Relaxed structures: CaGeO3/CaTiO3 on CaTiO3(001)

Each layer is strained to the substrate's lattice, and an alloy is one ordered cell. In a superlattice, the layers' middles were held while the interfaces relaxed.

Bulk CaGeO3, strained in its (001) plane, started from a⁻a⁻c⁺ tilts (CaGeO3), relaxed in r2SCAN:
{"group": "Pnma", "cell": {"a": 5.401, "b": 7.318, "c": 5.401}, "sites": [["Ca", "4c", 0.0349, 0.75, 0.4941], ["Ge", "4a", 0, 0, 0], ["O", "4c", 0.0149, 0.25, 0.0724], ["O", "8d", 0.2194, 0.0373, 0.7179]]}

Bulk CaGeO3, strained in its (001) plane, started from a⁻a⁻c⁻ tilts (CaGeO3), relaxed in r2SCAN:
{"group": "C2/c", "cell": {"a": 9.083, "b": 5.401, "c": 5.401, "beta": 126.48}, "sites": [["Ca", "4e", 0, 0.2569, 0.25], ["Ge", "4c", 0.25, 0.25, 0], ["O", "4e", 0, 0.1756, 0.75], ["O", "8f", 0.2104, 0.4999, 0.2105]]}

A superlattice of the two layers (24 Ca, 11 Ge, 72 O and 13 Ti atoms), relaxed in r2SCAN:
120
Lattice="5.401 0 0 0 5.401 0 0 0 44.9135" pbc="T T T"
O 3.902 1.144 0.232
O 4.252 3.888 0.23
O 0.409 0.078 1.818
Ca 5.378 2.505 1.831
Ca 2.742 5.219 1.839
O 2.34 2.763 1.86
O 3.888 1.186 3.382
O 4.232 3.887 3.377
Ge 0.008 0 3.653
Ge 2.696 2.703 3.67
O 1.178 1.515 3.939
O 1.528 4.223 3.939
Ca 2.671 0.189 5.492
O 3.096 2.621 5.489
Ca 0.033 2.891 5.489
O 5.009 5.318 5.488
O 1.177 1.515 7.045
O 1.524 4.216 7.045
Ge 0 0 7.318
Ge 2.7 2.7 7.318
O 3.877 1.185 7.591
O 4.224 3.886 7.591
O 0.391 0.08 9.147
Ca 5.369 2.512 9.147
O 2.31 2.781 9.147
Ca 2.733 5.212 9.147
O 3.877 1.185 10.704
O 4.224 3.886 10.704
Ge 0 0 10.977
Ge 2.7 2.7 10.977
O 1.177 1.515 11.25
O 1.524 4.216 11.25
Ca 2.668 0.189 12.806
O 3.091 2.62 12.806
Ca 0.032 2.889 12.806
O 5.01 5.321 12.806
O 1.176 1.514 14.363
O 1.524 4.214 14.363
Ge 2.7 2.698 14.637
Ge 0 5.398 14.637
O 3.876 1.182 14.909
O 4.225 3.882 14.909
O 0.396 0.078 16.467
Ca 5.37 2.505 16.463
O 2.304 2.779 16.467
Ca 2.731 5.206 16.463
O 3.873 1.175 18.01
O 4.228 3.875 18.01
Ge 2.71 2.695 18.294
Ge 5.39 5.396 18.294
O 1.176 1.511 18.583
O 1.524 4.211 18.583
Ca 2.666 0.195 20.12
O 3.079 2.623 20.112
Ca 0.034 2.895 20.12
O 5.022 5.323 20.112
O 1.127 1.583 21.762
O 1.572 4.283 21.762
Ti 0.009 0.002 22.035
Ti 2.691 2.702 22.035
O 3.832 1.142 22.319
O 4.268 3.843 22.319
O 0.402 0.1 23.938
Ca 5.365 2.503 23.931
O 2.297 2.8 23.938
Ca 2.736 5.204 23.931
O 3.835 1.138 25.542
O 4.266 3.839 25.542
Ti 5.398 0.006 25.846
Ti 2.703 2.706 25.846
O 1.136 1.568 26.148
O 1.564 4.268 26.148
Ca 2.661 0.208 27.751
O 3.114 2.607 27.752
Ca 0.039 2.908 27.751
O 4.987 5.307 27.752
O 1.138 1.563 29.353
O 1.563 4.263 29.353
Ti 0 0 29.659
Ti 2.7 2.7 29.659
O 3.838 1.138 29.965
O 4.263 3.838 29.965
O 0.414 0.097 31.566
Ca 5.363 2.495 31.566
O 2.286 2.797 31.566
Ca 2.739 5.195 31.566
O 3.838 1.138 33.167
O 4.263 3.838 33.167
Ti 0 0 33.472
Ti 2.7 2.7 33.472
O 1.138 1.563 33.778
O 1.563 4.263 33.778
Ca 2.662 0.206 35.379
O 3.115 2.604 35.379
Ca 0.038 2.906 35.379
O 4.987 5.304 35.379
O 1.136 1.562 36.981
O 1.564 4.264 36.981
Ti 2.701 2.7 37.282
Ti 5.4 5.4 37.288
O 3.836 1.134 37.59
O 4.265 3.834 37.59
O 0.407 0.093 39.196
Ca 5.362 2.492 39.197
O 2.289 2.793 39.186
Ca 2.736 5.194 39.194
O 3.831 1.129 40.801
O 4.264 3.833 40.804
Ti 2.693 2.691 41.085
Ti 0.002 5.393 41.107
O 1.129 1.566 41.388
O 1.565 4.265 41.386
Ca 2.658 0.183 43.009
O 3.088 2.608 42.992
Ca 0.03 2.888 43.015
O 5.005 5.31 43.025
O 1.153 1.487 44.594
O 1.496 4.232 44.596
Ti 2.715 2.693 44.874
Ge 5.395 5.393 44.871
